Relaxed structures: Mg5Se2Te3

A uniaxial stress strained Mg5Se2Te3 along [001]. Positive strain is tensile. Indices refer to the conventional cell of the ordered crystal (I-4m2). The atoms and the rest of the lattice relaxed, so that the only stress is the imposed one.

Mg5Se2Te3 (I-4m2), relaxed in optB88-vdW (VASP):
{"group": "I-4m2", "cell": {"a": 4.451, "c": 31.056}, "sites": [["Mg", "2b", 0, 0, 0.5], ["Mg", "4e", 0, 0, 0.0885], ["Mg", "4e", 0, 0, 0.304], ["Se", "4f", 0, 0.5, 0.544], ["Te", "2d", 0, 0.5, 0.75], ["Te", "4f", 0, 0.5, 0.1422]]}

Mg5Se2Te3 (I-4m2), relaxed in TM (VASP):
{"group": "I-4m2", "cell": {"a": 4.425, "c": 30.677}, "sites": [["Mg", "2a", 0, 0, 0], ["Mg", "4e", 0, 0, 0.1958], ["Mg", "4e", 0, 0, 0.4121], ["Se", "4f", 0, 0.5, 0.0437], ["Te", "2c", 0, 0.5, 0.25], ["Te", "4f", 0, 0.5, 0.6418]]}

Mg5Se2Te3 (I-4m2), -1.6% uniaxial strain along [001], relaxed in r2SCAN (our DFT code):
{"group": "I-4m2", "cell": {"a": 4.472, "c": 30.481}, "sites": [["Mg", "2b", 0, 0, 0.5], ["Mg", "4e", 0, 0, 0.0879], ["Mg", "4e", 0, 0, 0.3042], ["Se", "4f", 0, 0.5, 0.5436], ["Te", "2d", 0, 0.5, 0.75], ["Te", "4f", 0, 0.5, 0.1417]]}

Mg5Se2Te3 (I-4m2), -1.6% uniaxial strain along [001], relaxed in PBEsol (our DFT code):
{"group": "I-4m2", "cell": {"a": 4.463, "c": 30.314}, "sites": [["Mg", "2a", 0, 0, 0], ["Mg", "4e", 0, 0, 0.1957], ["Mg", "4e", 0, 0, 0.4123], ["Se", "4f", 0, 0.5, 0.0436], ["Te", "2c", 0, 0.5, 0.25], ["Te", "4f", 0, 0.5, 0.6417]]}

Mg5Se2Te3 (I-4m2), -1.6% uniaxial strain along [001], relaxed in optB88-vdW (VASP):
{"group": "I-4m2", "cell": {"a": 4.48, "c": 30.559}, "sites": [["Mg", "2a", 0, 0, 0], ["Mg", "4e", 0, 0, 0.1959], ["Mg", "4e", 0, 0, 0.4119], ["Se", "4f", 0, 0.5, 0.0438], ["Te", "2c", 0, 0.5, 0.25], ["Te", "4f", 0, 0.5, 0.6419]]}

Mg5Se2Te3 (I-4m2), -1.6% uniaxial strain along [001], relaxed in TM (VASP):
{"group": "I-4m2", "cell": {"a": 4.454, "c": 30.189}, "sites": [["Mg", "2a", 0, 0, 0], ["Mg", "4e", 0, 0, 0.1956], ["Mg", "4e", 0, 0, 0.4126], ["Se", "4f", 0, 0.5, 0.0434], ["Te", "2c", 0, 0.5, 0.25], ["Te", "4f", 0, 0.5, 0.6414]]}

Mg5Se2Te3 (I-4m2), -0.8% uniaxial strain along [001], relaxed in r2SCAN (our DFT code):
{"group": "I-4m2", "cell": {"a": 4.458, "c": 30.729}, "sites": [["Mg", "2a", 0, 0, 0], ["Mg", "4e", 0, 0, 0.1959], ["Mg", "4e", 0, 0, 0.4119], ["Se", "4f", 0, 0.5, 0.0438], ["Te", "2c", 0, 0.5, 0.25], ["Te", "4f", 0, 0.5, 0.6419]]}

Mg5Se2Te3 (I-4m2), -0.8% uniaxial strain along [001], relaxed in PBEsol (our DFT code):
{"group": "I-4m2", "cell": {"a": 4.448, "c": 30.56}, "sites": [["Mg", "2a", 0, 0, 0], ["Mg", "4e", 0, 0, 0.1958], ["Mg", "4e", 0, 0, 0.412], ["Se", "4f", 0, 0.5, 0.0437], ["Te", "2c", 0, 0.5, 0.25], ["Te", "4f", 0, 0.5, 0.6418]]}

Mg5Se2Te3 (I-4m2), -0.8% uniaxial strain along [001], relaxed in optB88-vdW (VASP):
{"group": "I-4m2", "cell": {"a": 4.465, "c": 30.808}, "sites": [["Mg", "2a", 0, 0, 0], ["Mg", "4e", 0, 0, 0.1959], ["Mg", "4e", 0, 0, 0.4117], ["Se", "4f", 0, 0.5, 0.0439], ["Te", "2c", 0, 0.5, 0.25], ["Te", "4f", 0, 0.5, 0.642]]}

Mg5Se2Te3 (I-4m2), -0.8% uniaxial strain along [001], relaxed in TM (VASP):
{"group": "I-4m2", "cell": {"a": 4.439, "c": 30.434}, "sites": [["Mg", "2a", 0, 0, 0], ["Mg", "4e", 0, 0, 0.1957], ["Mg", "4e", 0, 0, 0.4123], ["Se", "4f", 0, 0.5, 0.0435], ["Te", "2c", 0, 0.5, 0.25], ["Te", "4f", 0, 0.5, 0.6416]]}

Mg5Se2Te3 (I-4m2), +0.8% uniaxial strain along [001], relaxed in r2SCAN (our DFT code):
{"group": "I-4m2", "cell": {"a": 4.429, "c": 31.224}, "sites": [["Mg", "2a", 0, 0, 0], ["Mg", "4e", 0, 0, 0.196], ["Mg", "4e", 0, 0, 0.4115], ["Se", "4f", 0, 0.5, 0.044], ["Te", "2c", 0, 0.5, 0.25], ["Te", "4f", 0, 0.5, 0.6422]]}

Mg5Se2Te3 (I-4m2), +0.8% uniaxial strain along [001], relaxed in PBEsol (our DFT code):
{"group": "I-4m2", "cell": {"a": 4.419, "c": 31.053}, "sites": [["Mg", "2b", 0, 0, 0.5], ["Mg", "4e", 0, 0, 0.0885], ["Mg", "4e", 0, 0, 0.304], ["Se", "4f", 0, 0.5, 0.544], ["Te", "2d", 0, 0.5, 0.75], ["Te", "4f", 0, 0.5, 0.1422]]}

Mg5Se2Te3 (I-4m2), +0.8% uniaxial strain along [001], relaxed in optB88-vdW (VASP):
{"group": "I-4m2", "cell": {"a": 4.437, "c": 31.304}, "sites": [["Mg", "2a", 0, 0, 0], ["Mg", "4e", 0, 0, 0.1961], ["Mg", "4e", 0, 0, 0.4113], ["Se", "4f", 0, 0.5, 0.0441], ["Te", "2c", 0, 0.5, 0.25], ["Te", "4f", 0, 0.5, 0.6423]]}

Mg5Se2Te3 (I-4m2), +0.8% uniaxial strain along [001], relaxed in TM (VASP):
{"group": "I-4m2", "cell": {"a": 4.41, "c": 30.925}, "sites": [["Mg", "2a", 0, 0, 0], ["Mg", "4e", 0, 0, 0.1959], ["Mg", "4e", 0, 0, 0.4118], ["Se", "4f", 0, 0.5, 0.0438], ["Te", "2c", 0, 0.5, 0.25], ["Te", "4f", 0, 0.5, 0.642]]}

Mg5Se2Te3 (I-4m2), +1.6% uniaxial strain along [001], relaxed in r2SCAN (our DFT code):
{"group": "I-4m2", "cell": {"a": 4.416, "c": 31.472}, "sites": [["Mg", "2a", 0, 0, 0], ["Mg", "4e", 0, 0, 0.1961], ["Mg", "4e", 0, 0, 0.4112], ["Se", "4f", 0, 0.5, 0.0442], ["Te", "2c", 0, 0.5, 0.25], ["Te", "4f", 0, 0.5, 0.6424]]}

Mg5Se2Te3 (I-4m2), +1.6% uniaxial strain along [001], relaxed in PBEsol (our DFT code):
{"group": "I-4m2", "cell": {"a": 4.405, "c": 31.299}, "sites": [["Mg", "2a", 0, 0, 0], ["Mg", "4e", 0, 0, 0.1961], ["Mg", "4e", 0, 0, 0.4113], ["Se", "4f", 0, 0.5, 0.0441], ["Te", "2c", 0, 0.5, 0.25], ["Te", "4f", 0, 0.5, 0.6423]]}

Mg5Se2Te3 (I-4m2), +1.6% uniaxial strain along [001], relaxed in optB88-vdW (VASP):
{"group": "I-4m2", "cell": {"a": 4.423, "c": 31.553}, "sites": [["Mg", "2b", 0, 0, 0.5], ["Mg", "4e", 0, 0, 0.0889], ["Mg", "4e", 0, 0, 0.3038], ["Se", "4f", 0, 0.5, 0.5442], ["Te", "2d", 0, 0.5, 0.75], ["Te", "4f", 0, 0.5, 0.1425]]}

Mg5Se2Te3 (I-4m2), +1.6% uniaxial strain along [001], relaxed in TM (VASP):
{"group": "I-4m2", "cell": {"a": 4.396, "c": 31.171}, "sites": [["Mg", "2a", 0, 0, 0], ["Mg", "4e", 0, 0, 0.196], ["Mg", "4e", 0, 0, 0.4116], ["Se", "4f", 0, 0.5, 0.044], ["Te", "2c", 0, 0.5, 0.25], ["Te", "4f", 0, 0.5, 0.6421]]}

Mg5Se2Te3 (I-4m2), +1.6% uniaxial strain along [001], other dimensions held, relaxed in r2SCAN (our DFT code):
{"group": "I-4m2", "cell": {"a": 4.444, "c": 31.472}, "sites": [["Mg", "2a", 0, 0, 0], ["Mg", "4e", 0, 0, 0.1961], ["Mg", "4e", 0, 0, 0.4113], ["Se", "4f", 0, 0.5, 0.0441], ["Te", "2c", 0, 0.5, 0.25], ["Te", "4f", 0, 0.5, 0.6423]]}

Mg5Se2Te3 (I-4m2), +1.6% uniaxial strain along [001], other dimensions held, relaxed in PBEsol (our DFT code):
{"group": "I-4m2", "cell": {"a": 4.434, "c": 31.299}, "sites": [["Mg", "2a", 0, 0, 0], ["Mg", "4e", 0, 0, 0.1961], ["Mg", "4e", 0, 0, 0.4114], ["Se", "4f", 0, 0.5, 0.0441], ["Te", "2c", 0, 0.5, 0.25], ["Te", "4f", 0, 0.5, 0.6423]]}

Mg5Se2Te3 (I-4m2), +1.6% uniaxial strain along [001], other dimensions held, relaxed in optB88-vdW (VASP):
{"group": "I-4m2", "cell": {"a": 4.451, "c": 31.553}, "sites": [["Mg", "2a", 0, 0, 0], ["Mg", "4e", 0, 0, 0.1961], ["Mg", "4e", 0, 0, 0.4111], ["Se", "4f", 0, 0.5, 0.0442], ["Te", "2c", 0, 0.5, 0.25], ["Te", "4f", 0, 0.5, 0.6424]]}

Mg5Se2Te3 (I-4m2), +1.6% uniaxial strain along [001], other dimensions held, relaxed in TM (VASP):
{"group": "I-4m2", "cell": {"a": 4.425, "c": 31.171}, "sites": [["Mg", "2a", 0, 0, 0], ["Mg", "4e", 0, 0, 0.196], ["Mg", "4e", 0, 0, 0.4116], ["Se", "4f", 0, 0.5, 0.0439], ["Te", "2c", 0, 0.5, 0.25], ["Te", "4f", 0, 0.5, 0.6421]]}
